Relaxed structures from a DFT study of Te on S's site in free-standing monolayer 2H-WS2

They can include metastable forms and reference structures, such as a clean host or a free molecule. Learned potentials proposed many of the starting structures, and made any amorphous part.

A slab (S71TeW36, charge +2), relaxed in r2SCAN+rVV10:
108
Lattice="19.0199 0 0 -9.5099 16.4717 0 0 0 19" pbc="T T F"
S 3.152 1.827 7.743
S 6.337 1.832 7.694
S 9.515 1.825 7.682
S 12.681 1.824 7.693
S 15.864 1.834 7.741
S -1.583 4.56 7.741
S 1.579 4.568 7.742
S 4.755 4.568 7.7
S 7.919 4.57 7.681
S 11.098 4.578 7.68
S 14.275 4.569 7.699
S -3.166 7.322 7.694
S 0.005 7.304 7.708
S 3.163 7.313 7.694
S 6.338 7.323 7.681
S 9.515 7.317 7.676
S 12.678 7.316 7.681
S -4.749 10.063 7.683
S -1.587 10.059 7.687
S 1.584 10.066 7.687
S 4.758 10.063 7.682
S 7.921 10.064 7.681
S 11.096 10.072 7.682
S -6.344 12.811 7.694
S -3.171 12.817 7.688
S 0.005 12.807 7.684
S 3.169 12.81 7.687
S 6.341 12.82 7.694
S 9.515 12.814 7.7
S -7.932 15.572 7.743
S -4.759 15.558 7.708
S -1.591 15.553 7.688
S 1.589 15.561 7.687
S 4.772 15.559 7.708
S 7.928 15.564 7.742
S 0.006 1.826 7.845
W 7.939 2.738 9.247
W 11.092 2.755 9.247
W 6.345 5.503 9.248
W 9.501 5.484 9.24
W 12.686 5.486 9.247
W 4.748 8.232 9.247
W 7.936 8.228 9.24
W 11.095 8.245 9.24
W 14.254 8.232 9.247
W -6.328 10.971 9.247
W -3.168 10.99 9.247
W -0.009 10.975 9.248
W 3.179 10.975 9.247
W 6.339 10.987 9.247
W 9.5 10.969 9.249
W -1.573 13.718 9.248
W 1.585 13.735 9.248
W -0.008 16.464 9.247
W 6.345 0.008 9.259
W 15.843 0.005 9.297
W 4.76 2.741 9.271
W 14.243 2.741 9.269
W 1.616 2.776 9.345
W 17.412 2.757 9.341
W -3.178 5.51 9.269
W -0.01 5.493 9.297
W 3.189 5.494 9.27
W -1.576 8.233 9.258
W 1.587 8.25 9.258
W -7.919 13.722 9.271
W -4.76 13.716 9.259
W 4.743 13.717 9.258
W 7.93 13.706 9.271
W 9.498 16.428 9.345
W -6.319 16.459 9.295
W 3.175 16.464 9.258
S 6.361 1.833 10.821
S 9.516 1.826 10.809
S 12.657 1.826 10.82
S 4.779 4.582 10.825
S 7.928 4.574 10.807
S 11.09 4.582 10.807
S 14.252 4.582 10.825
S -3.179 7.341 10.821
S 0.004 7.342 10.833
S 3.176 7.334 10.82
S 6.346 7.329 10.807
S 9.515 7.317 10.802
S 12.671 7.32 10.807
S -4.75 10.062 10.809
S -1.589 10.069 10.814
S 1.586 10.077 10.813
S 4.76 10.062 10.809
S 7.92 10.055 10.807
S 11.096 10.063 10.807
S -6.333 12.79 10.821
S -3.163 12.81 10.813
S 0.005 12.807 10.81
S 3.16 12.803 10.813
S 6.33 12.798 10.82
S 9.515 12.785 10.826
S -4.727 15.54 10.833
S -1.581 15.549 10.813
S 4.738 15.541 10.833
S 1.579 15.557 10.813
S 3.222 1.823 10.861
S 15.794 1.832 10.863
S -1.616 4.622 10.863
S 1.611 4.632 10.864
S -7.894 15.514 10.86
S 7.889 15.505 10.864
Te 0.002 1.828 11.324

A slab (S71TeW36, charge +2), relaxed in r2SCAN+rVV10:
108
Lattice="19.0199 0 0 -9.5099 16.4717 0 0 0 19" pbc="T T F"
S 3.161 1.827 7.742
S 6.331 1.826 7.696
S 9.509 1.833 7.684
S 12.688 1.826 7.695
S 15.858 1.828 7.742
S -1.575 4.561 7.742
S 1.573 4.56 7.742
S 4.749 4.577 7.7
S 7.927 4.572 7.683
S 11.092 4.572 7.682
S 14.27 4.577 7.7
S -3.172 7.317 7.694
S -0.001 7.315 7.708
S 3.17 7.316 7.695
S 6.333 7.317 7.683
S 9.509 7.326 7.678
S 12.685 7.317 7.683
S -4.755 10.072 7.684
S -1.581 10.061 7.689
S 1.579 10.061 7.689
S 4.754 10.071 7.684
S 7.928 10.066 7.682
S 11.09 10.066 7.682
S -6.337 12.813 7.695
S -3.177 12.812 7.689
S -0.001 12.816 7.686
S 3.176 12.811 7.688
S 6.336 12.813 7.695
S 9.509 12.822 7.7
S -7.937 15.565 7.741
S -4.767 15.568 7.709
S -1.585 15.555 7.689
S 1.583 15.555 7.689
S 4.765 15.567 7.709
S 7.936 15.566 7.741
S -0.001 1.836 7.843
W 9.509 0.009 9.248
W 7.919 2.741 9.248
W 11.1 2.74 9.248
W 6.353 5.487 9.25
W 9.509 5.502 9.242
W 12.666 5.487 9.249
W -4.758 8.249 9.248
W 4.756 8.249 9.248
W 7.916 8.23 9.242
W 11.103 8.231 9.242
W -3.162 10.977 9.248
W -0.001 10.993 9.249
W 3.16 10.976 9.248
W 6.347 10.973 9.248
W 9.509 10.987 9.249
W 12.672 10.973 9.248
W -1.594 13.721 9.25
W 1.593 13.72 9.249
W 1.627 2.755 9.343
W 4.768 2.758 9.271
W 14.251 2.758 9.27
W 17.392 2.757 9.344
W -3.171 5.496 9.271
W 0 5.513 9.294
W 3.169 5.496 9.271
W -1.596 8.235 9.259
W 1.595 8.235 9.259
W -7.913 13.708 9.27
W -4.753 13.733 9.26
W 4.752 13.733 9.259
W 7.911 13.709 9.27
W 9.51 16.445 9.341
W -6.342 16.462 9.298
W -3.157 16.465 9.259
W 3.156 16.465 9.259
W 6.341 16.461 9.297
S 6.355 1.827 10.821
S 9.509 1.835 10.81
S 12.664 1.827 10.821
S 4.772 4.591 10.826
S 7.935 4.576 10.808
S 11.084 4.576 10.808
S 14.247 4.591 10.825
S -3.184 7.336 10.822
S 3.182 7.335 10.822
S 6.34 7.322 10.808
S 9.51 7.326 10.804
S 12.678 7.322 10.808
S -0.001 7.351 10.833
S -4.756 10.071 10.81
S -1.582 10.071 10.814
S 1.581 10.071 10.814
S 4.755 10.071 10.81
S 7.928 10.058 10.808
S 11.09 10.058 10.808
S -6.327 12.792 10.822
S -3.169 12.805 10.815
S 0 12.816 10.811
S 3.168 12.805 10.814
S 6.326 12.793 10.821
S 9.509 12.796 10.826
S -4.735 15.549 10.834
S 4.734 15.548 10.834
S -1.575 15.551 10.815
S 1.574 15.551 10.814
S 3.231 1.823 10.864
S 15.788 1.824 10.863
S -1.606 4.622 10.86
S 1.604 4.621 10.86
S -7.9 15.506 10.863
S 7.899 15.507 10.863
Te -0.002 1.832 11.322

A slab (S71TeW36, charge +1, net moment 1 μB), relaxed in r2SCAN+rVV10:
108
Lattice="19.0199 0 0 -9.5099 16.4717 0 0 0 19" pbc="T T F"
S 3.159 1.829 7.748
S 6.332 1.827 7.697
S 9.51 1.831 7.683
S 12.688 1.827 7.697
S 15.861 1.829 7.748
S -1.575 4.562 7.748
S 1.575 4.561 7.749
S 4.749 4.575 7.703
S 7.925 4.572 7.681
S 11.095 4.572 7.681
S 14.272 4.575 7.703
S -3.168 7.316 7.697
S 0 7.311 7.712
S 3.168 7.316 7.697
S 6.334 7.318 7.681
S 9.51 7.324 7.675
S 12.685 7.318 7.681
S -4.753 10.07 7.683
S -1.581 10.061 7.689
S 1.581 10.061 7.689
S 4.754 10.07 7.683
S 7.927 10.068 7.681
S 11.093 10.069 7.681
S -6.338 12.816 7.696
S -3.175 12.813 7.689
S 0 12.815 7.685
S 3.176 12.813 7.689
S 6.338 12.816 7.697
S 9.51 12.822 7.703
S -7.935 15.568 7.747
S -4.767 15.567 7.713
S -1.586 15.556 7.689
S 1.587 15.556 7.689
S 4.768 15.567 7.713
S 7.935 15.568 7.748
S 0 1.834 7.85
W 9.51 0.004 9.249
W 7.925 2.743 9.248
W 11.096 2.743 9.249
W 6.349 5.49 9.25
W 9.51 5.497 9.24
W -4.757 8.245 9.249
W 4.757 8.244 9.248
W 7.921 8.233 9.24
W 11.099 8.234 9.24
W -3.165 10.979 9.249
W 3.166 10.979 9.249
W 6.342 10.976 9.249
W 9.51 10.982 9.25
W 12.677 10.976 9.249
W 4.769 2.753 9.276
W 14.251 2.753 9.276
W -3.175 5.499 9.276
W 0 5.508 9.303
W 3.175 5.499 9.276
W 12.671 5.49 9.25
W -1.59 8.238 9.262
W 1.591 8.238 9.262
W 0 10.988 9.25
W -7.916 13.711 9.275
W -4.751 13.728 9.262
W -1.588 13.723 9.25
W 1.588 13.723 9.25
W 4.752 13.728 9.262
W 7.916 13.711 9.275
W 9.511 16.438 9.35
W -6.336 16.465 9.304
W -3.161 16.468 9.262
W 3.161 16.468 9.262
W 6.336 16.465 9.305
W 1.624 2.761 9.352
W 17.396 2.761 9.352
S 6.359 1.829 10.825
S 9.51 1.833 10.812
S 12.661 1.828 10.825
S 4.775 4.59 10.83
S 7.935 4.577 10.809
S 11.085 4.578 10.809
S 14.245 4.59 10.83
S -3.183 7.339 10.826
S 3.183 7.338 10.825
S 6.344 7.324 10.809
S 9.51 7.324 10.803
S 12.676 7.324 10.809
S 0 7.351 10.839
S -4.755 10.069 10.812
S -1.583 10.073 10.817
S 1.584 10.073 10.817
S 4.755 10.069 10.812
S 7.927 10.057 10.809
S 11.093 10.058 10.809
S -6.327 12.792 10.825
S -3.166 12.805 10.817
S 0 12.815 10.814
S 3.166 12.805 10.817
S 6.327 12.792 10.826
S 9.51 12.792 10.831
S -4.732 15.546 10.839
S 4.732 15.546 10.84
S -1.575 15.552 10.817
S 1.575 15.552 10.817
S 3.232 1.826 10.872
S 15.788 1.826 10.872
S -1.609 4.626 10.87
S 1.609 4.626 10.87
S -7.896 15.506 10.87
S 7.897 15.506 10.871
Te 0 1.832 11.325

A slab (S71TeW36, charge +1, net moment 1 μB), relaxed in r2SCAN+rVV10:
108
Lattice="19.0199 0 0 -9.5099 16.4717 0 0 0 19" pbc="T T F"
S 3.16 1.832 7.739
S 6.341 1.826 7.7
S 9.507 1.827 7.691
S 12.681 1.831 7.696
S 15.865 1.828 7.735
S -1.58 4.569 7.735
S 1.583 4.564 7.737
S 4.751 4.571 7.704
S 7.924 4.577 7.692
S 11.097 4.573 7.69
S 14.264 4.572 7.7
S -3.166 7.319 7.696
S -0.002 7.309 7.708
S 3.169 7.323 7.698
S 6.342 7.318 7.692
S 9.507 7.319 7.689
S 12.679 7.324 7.69
S -4.757 10.066 7.691
S -1.584 10.068 7.694
S 1.587 10.063 7.693
S 4.752 10.064 7.691
S 7.925 10.069 7.692
S 11.097 10.065 7.692
S -6.339 12.816 7.7
S -3.169 12.812 7.696
S -0.003 12.81 7.692
S 3.171 12.815 7.693
S 6.343 12.811 7.698
S 9.508 12.812 7.703
S -7.926 15.563 7.74
S -4.766 15.559 7.712
S -1.587 15.559 7.695
S 1.589 15.554 7.693
S 4.761 15.558 7.707
S 7.933 15.569 7.738
S -0.002 1.828 7.835
W 3.179 -0.001 9.298
W 12.676 0.003 9.261
W 4.773 2.744 9.274
W 7.929 2.75 9.257
W 11.088 2.742 9.255
W 14.256 2.745 9.268
W 1.614 2.761 9.336
W 17.403 2.771 9.336
W 0.004 5.497 9.293
W 3.179 5.505 9.272
W 6.34 5.49 9.258
W 9.514 5.488 9.253
W 12.676 5.497 9.256
W 15.836 5.498 9.269
W -4.753 8.236 9.255
W -1.586 8.245 9.262
W 1.582 8.238 9.263
W 4.761 8.236 9.256
W 7.925 8.24 9.254
W 11.09 8.232 9.254
W -6.339 10.982 9.257
W -3.174 10.979 9.257
W 0.005 10.98 9.256
W 3.17 10.986 9.255
W 6.335 10.975 9.256
W 9.514 10.974 9.259
W -4.747 13.72 9.266
W -1.584 13.73 9.258
W 1.58 13.723 9.256
W 4.757 13.721 9.262
W 7.921 13.719 9.272
W 11.095 13.711 9.273
W 9.517 16.432 9.339
W -3.169 16.468 9.266
W 0.005 16.468 9.256
W 6.327 16.463 9.291
S 6.36 1.828 10.829
S 9.509 1.828 10.82
S 12.665 1.832 10.824
S 4.767 4.582 10.831
S 7.93 4.579 10.82
S 11.094 4.575 10.818
S 14.248 4.582 10.827
S -3.175 7.333 10.825
S -0.002 7.34 10.835
S 3.177 7.338 10.827
S 6.346 7.322 10.82
S 9.507 7.318 10.817
S 12.676 7.325 10.818
S -4.757 10.063 10.82
S -1.585 10.074 10.822
S 1.589 10.07 10.821
S 4.753 10.065 10.819
S 7.924 10.064 10.82
S 11.098 10.059 10.82
S -6.331 12.799 10.829
S -3.162 12.805 10.824
S -0.001 12.809 10.82
S 3.166 12.811 10.821
S 6.334 12.797 10.826
S 9.507 12.792 10.831
S -4.738 15.544 10.84
S 4.734 15.544 10.835
S -1.578 15.556 10.824
S 1.584 15.552 10.821
S 3.223 1.83 10.863
S 15.799 1.825 10.857
S -1.61 4.628 10.86
S 1.611 4.622 10.86
S -7.892 15.509 10.864
S 7.896 15.515 10.859
Te -0.002 1.831 11.311

A slab (S71TeW36), relaxed in r2SCAN+rVV10:
108
Lattice="19.0199 0 0 -9.5099 16.4717 0 0 0 19" pbc="T T F"
S 3.156 1.83 7.747
S 6.336 1.828 7.699
S 9.51 1.828 7.686
S 12.685 1.827 7.699
S 15.864 1.829 7.747
S -1.578 4.564 7.747
S 1.578 4.564 7.747
S 4.749 4.572 7.704
S 7.923 4.573 7.684
S 11.097 4.573 7.685
S 14.271 4.572 7.704
S -3.166 7.318 7.699
S 0 7.307 7.714
S 3.166 7.318 7.699
S 6.338 7.319 7.685
S 9.51 7.32 7.679
S 12.682 7.319 7.685
S -4.753 10.066 7.687
S -1.583 10.063 7.692
S 1.584 10.063 7.692
S 4.754 10.067 7.687
S 7.925 10.068 7.685
S 11.095 10.068 7.685
S -6.34 12.816 7.699
S -3.172 12.813 7.692
S 0 12.811 7.689
S 3.173 12.814 7.692
S 6.341 12.816 7.699
S 9.51 12.818 7.704
S -7.932 15.568 7.748
S -4.766 15.563 7.714
S -1.588 15.556 7.692
S 1.589 15.556 7.692
S 4.767 15.563 7.714
S 7.932 15.568 7.748
S 0 1.83 7.849
W 9.51 5.491 9.244
W 7.926 8.235 9.244
W 11.094 8.235 9.244
W 9.51 -0.001 9.252
W 4.769 2.747 9.275
W 7.929 2.745 9.251
W 11.092 2.745 9.251
W 14.252 2.747 9.275
W 1.619 2.765 9.349
W 17.401 2.765 9.349
W 0 5.5 9.303
W 3.179 5.501 9.275
W 6.344 5.492 9.252
W 12.676 5.492 9.253
W 15.841 5.501 9.275
W -4.757 8.239 9.251
W -1.586 8.24 9.264
W 1.586 8.24 9.264
W 4.757 8.239 9.251
W -6.338 10.977 9.251
W -3.169 10.981 9.252
W 0 10.982 9.253
W 3.17 10.981 9.252
W 6.339 10.977 9.251
W 9.51 10.976 9.253
W -4.751 13.723 9.264
W -1.584 13.725 9.253
W 1.584 13.725 9.253
W 4.752 13.723 9.264
W 7.921 13.713 9.276
W 11.1 13.713 9.275
W 9.51 16.433 9.349
W -6.331 16.467 9.304
W -3.165 16.47 9.264
W 3.166 16.47 9.264
W 6.332 16.466 9.304
S 6.36 1.829 10.826
S 9.51 1.83 10.814
S 12.66 1.829 10.826
S 4.774 4.586 10.83
S 7.931 4.578 10.811
S 11.089 4.578 10.811
S 14.247 4.586 10.831
S -3.18 7.338 10.826
S 0 7.346 10.84
S 3.18 7.338 10.826
S 6.346 7.324 10.811
S 9.51 7.32 10.806
S 12.674 7.324 10.811
S -4.755 10.066 10.814
S -1.585 10.073 10.819
S 1.586 10.074 10.819
S 4.756 10.066 10.814
S 7.925 10.058 10.811
S 11.096 10.059 10.811
S -6.329 12.794 10.826
S -3.163 12.806 10.819
S 0 12.811 10.816
S 3.164 12.806 10.819
S 6.33 12.793 10.826
S 9.511 12.789 10.831
S -4.732 15.543 10.84
S 4.733 15.543 10.84
S -1.577 15.553 10.819
S 1.578 15.553 10.819
S 3.227 1.827 10.869
S 15.793 1.827 10.869
S -1.611 4.627 10.869
S 1.611 4.627 10.869
S -7.893 15.508 10.869
S 7.895 15.508 10.87
Te 0 1.831 11.321

A slab (S71TeW36), relaxed in HSE06:
108
Lattice="18.9535 0 0 -9.4768 16.4142 0 0 0 19" pbc="T T F"
S 6.314 1.822 7.707
S 9.477 1.822 7.696
S 12.639 1.822 7.707
S 4.734 4.557 7.712
S 7.896 4.558 7.695
S 11.058 4.558 7.695
S 14.22 4.557 7.712
S -3.155 7.293 7.707
S 0 7.283 7.721
S 3.156 7.293 7.707
S 6.316 7.294 7.695
S 9.477 7.295 7.69
S 12.638 7.294 7.695
S -4.737 10.032 7.696
S -1.578 10.028 7.701
S 1.578 10.028 7.701
S 4.737 10.032 7.696
S 7.897 10.033 7.695
S 11.057 10.033 7.695
S -6.318 12.771 7.707
S -3.161 12.769 7.701
S 0 12.767 7.698
S 3.161 12.769 7.701
S 6.318 12.771 7.707
S 9.477 12.772 7.712
S -4.749 15.509 7.721
S -1.582 15.503 7.701
S 1.582 15.503 7.701
S 4.749 15.509 7.721
S 0 1.824 7.849
S 3.146 1.824 7.752
S 15.808 1.824 7.752
S -1.573 4.549 7.752
S 1.573 4.549 7.752
S -7.904 15.514 7.753
S 7.904 15.514 7.753
W 11.056 8.207 9.25
W 6.322 -0.001 9.267
W 9.477 -0.001 9.257
W 12.631 -0.001 9.267
W 4.752 2.738 9.277
W 7.901 2.736 9.256
W 11.053 2.736 9.256
W 14.201 2.738 9.277
W 1.613 2.755 9.347
W 17.341 2.755 9.348
W 0 5.481 9.304
W 3.168 5.483 9.277
W 6.322 5.474 9.257
W 9.477 5.472 9.25
W 12.632 5.474 9.257
W 15.786 5.482 9.277
W -4.74 8.21 9.256
W -1.58 8.212 9.267
W 1.581 8.212 9.267
W 4.741 8.21 9.256
W 7.898 8.207 9.25
W -6.316 10.94 9.256
W -3.158 10.943 9.257
W 0 10.944 9.258
W 3.158 10.943 9.257
W 6.316 10.94 9.256
W 9.477 10.938 9.257
W -4.735 13.676 9.267
W -1.578 13.678 9.258
W 1.578 13.678 9.258
W 4.735 13.675 9.267
W 7.892 13.666 9.277
W 11.061 13.666 9.277
W -6.31 16.41 9.304
W 6.31 16.41 9.304
W 9.477 16.376 9.348
S 6.337 1.823 10.825
S 9.477 1.824 10.814
S 12.617 1.823 10.825
S 4.756 4.57 10.829
S 7.903 4.562 10.812
S 11.051 4.562 10.812
S 14.198 4.57 10.828
S -3.168 7.312 10.825
S 0 7.32 10.837
S 3.168 7.312 10.825
S 6.323 7.299 10.812
S 9.477 7.295 10.808
S 12.631 7.299 10.812
S -4.738 10.031 10.814
S -1.58 10.038 10.818
S 1.58 10.038 10.818
S 4.738 10.031 10.814
S 7.897 10.025 10.812
S 11.057 10.025 10.812
S 9.477 12.747 10.829
S -6.308 12.75 10.825
S -3.153 12.763 10.818
S 0 12.767 10.816
S 3.153 12.763 10.818
S 6.308 12.75 10.825
S -4.717 15.49 10.837
S -1.573 15.499 10.818
S 1.573 15.499 10.818
S 4.717 15.49 10.837
S 3.215 1.822 10.865
S 15.738 1.821 10.865
S -1.605 4.61 10.865
S 1.605 4.61 10.865
S -7.867 15.455 10.865
S 7.867 15.455 10.865
Te 0 1.824 11.31

A slab (S71TeW36, charge -1, net moment 1 μB), relaxed in r2SCAN+rVV10:
108
Lattice="19.0199 0 0 -9.5099 16.4717 0 0 0 19" pbc="T T F"
S 6.337 1.827 7.702
S 9.511 1.829 7.691
S 12.684 1.828 7.703
S 4.751 4.573 7.707
S 7.923 4.574 7.689
S 11.098 4.573 7.689
S 14.271 4.573 7.708
S -3.165 7.317 7.703
S 0.001 7.308 7.718
S 3.166 7.318 7.703
S 6.339 7.319 7.689
S 9.511 7.321 7.685
S 12.682 7.32 7.689
S -4.752 10.067 7.691
S -1.584 10.063 7.697
S 1.585 10.062 7.696
S 4.755 10.067 7.691
S 7.925 10.069 7.689
S 11.096 10.068 7.689
S -6.34 12.816 7.703
S -3.171 12.813 7.696
S 0.001 12.811 7.694
S 3.172 12.814 7.697
S 6.341 12.815 7.703
S 9.511 12.818 7.708
S -7.93 15.567 7.75
S -4.765 15.563 7.717
S -1.588 15.557 7.696
S 1.589 15.556 7.696
S 4.767 15.563 7.718
S 3.157 1.83 7.751
S 15.864 1.829 7.751
S -1.578 4.564 7.75
S 1.579 4.563 7.751
S 7.931 15.568 7.75
S 0.002 1.831 7.854
W 9.511 5.491 9.246
W 7.926 8.236 9.246
W 11.096 8.236 9.246
W 9.51 -0.001 9.253
W 4.77 2.749 9.276
W 7.929 2.746 9.253
W 11.092 2.746 9.253
W 14.252 2.748 9.276
W 1.621 2.765 9.35
W 17.4 2.766 9.349
W 0 5.5 9.304
W 3.181 5.501 9.276
W 6.344 5.492 9.254
W 12.677 5.492 9.254
W 15.841 5.5 9.276
W -4.757 8.24 9.253
W -1.585 8.24 9.265
W 1.586 8.241 9.265
W 4.758 8.238 9.253
W -6.337 10.977 9.253
W -3.169 10.981 9.254
W 0.001 10.982 9.255
W 3.17 10.981 9.254
W 6.339 10.977 9.253
W 9.51 10.977 9.254
W -4.75 13.723 9.265
W -1.584 13.726 9.255
W 1.585 13.726 9.255
W 4.752 13.724 9.265
W 7.921 13.713 9.276
W 11.1 13.713 9.276
W 9.511 16.43 9.349
W -6.331 16.466 9.303
W -3.164 16.469 9.265
W 3.167 16.47 9.265
W 6.332 16.466 9.304
S 6.361 1.829 10.824
S 9.511 1.831 10.813
S 12.66 1.83 10.825
S 4.775 4.586 10.829
S 7.931 4.579 10.81
S 11.089 4.578 10.81
S 14.247 4.586 10.829
S -3.179 7.337 10.824
S 0.001 7.346 10.838
S 3.18 7.338 10.825
S 6.347 7.324 10.81
S 9.511 7.321 10.805
S 12.675 7.325 10.81
S -4.754 10.066 10.814
S -1.586 10.074 10.818
S 1.587 10.073 10.818
S 4.756 10.066 10.813
S 7.925 10.059 10.811
S 11.097 10.059 10.81
S -6.33 12.794 10.824
S -3.163 12.806 10.818
S 0.001 12.812 10.815
S 3.164 12.807 10.818
S 6.331 12.793 10.825
S 9.511 12.79 10.829
S -4.731 15.544 10.838
S 4.734 15.544 10.839
S -1.578 15.553 10.818
S 1.579 15.553 10.818
S 3.228 1.827 10.867
S 15.793 1.827 10.867
S -1.611 4.627 10.868
S 1.613 4.626 10.867
S -7.893 15.507 10.867
S 7.894 15.509 10.867
Te 0.001 1.83 11.316

A slab (S71TeW36, charge -2), relaxed in r2SCAN+rVV10:
108
Lattice="19.0199 0 0 -9.5099 16.4717 0 0 0 19" pbc="T T F"
S 6.337 1.828 7.708
S 9.512 1.828 7.695
S 12.685 1.828 7.708
S 4.752 4.573 7.709
S 7.924 4.575 7.693
S 11.099 4.575 7.691
S 14.271 4.574 7.71
S -3.165 7.318 7.708
S 0.002 7.307 7.721
S 3.168 7.318 7.708
S 6.339 7.319 7.693
S 9.511 7.321 7.69
S 12.684 7.319 7.693
S -4.752 10.067 7.693
S -1.583 10.064 7.7
S 1.586 10.064 7.699
S 4.755 10.068 7.694
S 7.927 10.069 7.691
S 11.096 10.069 7.692
S -6.339 12.816 7.708
S -3.17 12.814 7.7
S 0.001 12.812 7.699
S 3.174 12.814 7.7
S 6.342 12.816 7.708
S 9.512 12.817 7.71
S -4.765 15.564 7.721
S -1.586 15.558 7.699
S 1.589 15.558 7.7
S 4.768 15.564 7.719
S 3.159 1.83 7.753
S 15.865 1.83 7.753
S -1.577 4.565 7.752
S 1.58 4.565 7.753
S -7.929 15.568 7.752
S 7.933 15.569 7.753
S 0.001 1.83 7.862
W 9.513 5.487 9.247
W 7.924 8.239 9.247
W 11.098 8.238 9.247
W 9.51 -0.001 9.255
W 7.933 2.748 9.254
W 11.09 2.75 9.254
W 1.627 2.769 9.349
W 4.767 2.754 9.277
W 14.256 2.752 9.277
W 17.396 2.771 9.35
W 0 5.5 9.304
W 3.184 5.496 9.277
W 6.344 5.492 9.256
W 12.676 5.492 9.255
W 15.843 5.497 9.277
W -4.759 8.243 9.254
W -1.581 8.242 9.266
W 1.584 8.244 9.266
W 4.761 8.241 9.254
W -6.336 10.973 9.254
W -3.17 10.98 9.255
W 0.003 10.978 9.256
W 3.17 10.98 9.255
W 6.342 10.973 9.254
W 9.51 10.976 9.256
W -4.747 13.726 9.267
W -1.585 13.73 9.256
W 1.588 13.728 9.256
W 4.75 13.728 9.266
W 7.926 13.715 9.277
W 11.098 13.716 9.277
W 9.513 16.424 9.349
W -6.331 16.466 9.305
W -3.163 16.466 9.266
W 3.169 16.465 9.266
W 6.332 16.466 9.304
S 6.361 1.83 10.821
S 9.512 1.831 10.812
S 12.662 1.83 10.821
S 4.776 4.587 10.83
S 7.932 4.579 10.81
S 11.091 4.579 10.811
S 14.247 4.587 10.828
S -3.178 7.338 10.821
S 0.002 7.345 10.837
S 3.181 7.338 10.821
S 6.347 7.324 10.809
S 9.511 7.321 10.802
S 12.676 7.324 10.809
S -4.754 10.066 10.814
S -1.584 10.074 10.817
S 1.588 10.074 10.818
S 4.757 10.067 10.812
S 7.926 10.06 10.811
S 11.096 10.06 10.81
S -6.329 12.794 10.822
S -3.162 12.807 10.817
S 0.001 12.811 10.812
S 3.166 12.807 10.816
S 6.331 12.795 10.821
S 9.512 12.789 10.828
S -4.732 15.545 10.838
S 4.735 15.545 10.838
S -1.576 15.554 10.818
S 1.579 15.554 10.817
S 3.23 1.827 10.866
S 15.793 1.828 10.865
S -1.61 4.628 10.867
S 1.613 4.628 10.865
S -7.892 15.508 10.867
S 7.895 15.508 10.866
Te 0.002 1.83 11.31

A slab (S71TeW36, charge -2, net moment 2 μB), relaxed in r2SCAN+rVV10:
108
Lattice="19.0199 0 0 -9.5099 16.4717 0 0 0 19" pbc="T T F"
S 6.336 1.83 7.708
S 9.511 1.83 7.695
S 12.684 1.83 7.708
S 4.751 4.574 7.709
S 7.923 4.576 7.693
S 11.098 4.576 7.692
S 14.27 4.575 7.711
S -3.166 7.32 7.708
S 0.001 7.309 7.721
S 3.166 7.32 7.708
S 6.338 7.321 7.693
S 9.51 7.322 7.69
S 12.683 7.321 7.693
S -4.753 10.068 7.694
S -1.584 10.065 7.701
S 1.585 10.065 7.7
S 4.754 10.069 7.695
S 7.926 10.07 7.692
S 11.095 10.07 7.693
S -6.34 12.817 7.708
S -3.171 12.815 7.7
S 0 12.813 7.7
S 3.173 12.815 7.701
S 6.34 12.817 7.709
S 9.511 12.818 7.71
S -4.766 15.565 7.721
S -1.587 15.559 7.699
S 1.588 15.559 7.701
S 4.767 15.565 7.72
S 3.158 1.831 7.753
S 15.863 1.831 7.753
S -1.578 4.567 7.752
S 1.579 4.567 7.754
S -7.93 15.569 7.752
S 7.931 15.569 7.754
S 0 1.832 7.862
W 9.512 5.489 9.247
W 7.923 8.24 9.247
W 11.098 8.238 9.247
W 9.509 0.001 9.256
W 7.932 2.748 9.254
W 1.626 2.769 9.349
W 4.766 2.754 9.277
W 11.088 2.751 9.254
W 14.255 2.752 9.277
W 17.394 2.772 9.35
W -0.001 5.502 9.305
W 3.183 5.498 9.277
W 6.342 5.494 9.256
W 12.675 5.494 9.256
W 15.842 5.498 9.277
W -4.76 8.243 9.254
W -1.582 8.243 9.267
W 1.582 8.245 9.267
W 4.761 8.241 9.254
W -6.336 10.975 9.254
W -3.171 10.983 9.255
W 0.002 10.98 9.257
W 3.169 10.982 9.256
W 6.341 10.975 9.255
W 9.509 10.978 9.256
W -4.747 13.726 9.266
W -1.587 13.73 9.257
W 1.588 13.728 9.257
W 4.748 13.729 9.267
W 7.926 13.715 9.277
W 11.096 13.717 9.277
W 9.513 16.425 9.349
W -6.332 16.468 9.305
W -3.164 16.467 9.267
W 3.168 16.467 9.267
W 6.33 16.468 9.305
S 6.36 1.832 10.822
S 9.511 1.832 10.813
S 12.661 1.832 10.822
S 4.775 4.588 10.83
S 7.931 4.58 10.809
S 11.09 4.58 10.811
S 14.246 4.588 10.828
S -3.18 7.339 10.821
S 0.001 7.347 10.838
S 3.18 7.339 10.822
S 6.346 7.326 10.81
S 9.51 7.322 10.803
S 12.675 7.326 10.81
S -4.755 10.067 10.813
S -1.586 10.075 10.817
S 1.587 10.075 10.818
S 4.756 10.068 10.812
S 7.925 10.061 10.811
S 11.096 10.061 10.809
S -6.33 12.796 10.821
S -3.163 12.808 10.817
S 0 12.813 10.813
S 3.165 12.808 10.818
S 6.331 12.796 10.822
S 9.511 12.79 10.829
S -4.733 15.546 10.837
S 4.734 15.546 10.839
S -1.577 15.555 10.818
S 1.578 15.555 10.817
S 3.229 1.829 10.866
S 15.792 1.829 10.866
S -1.611 4.629 10.867
S 1.612 4.629 10.865
S -7.892 15.509 10.867
S 7.894 15.509 10.866
Te 0 1.831 11.31
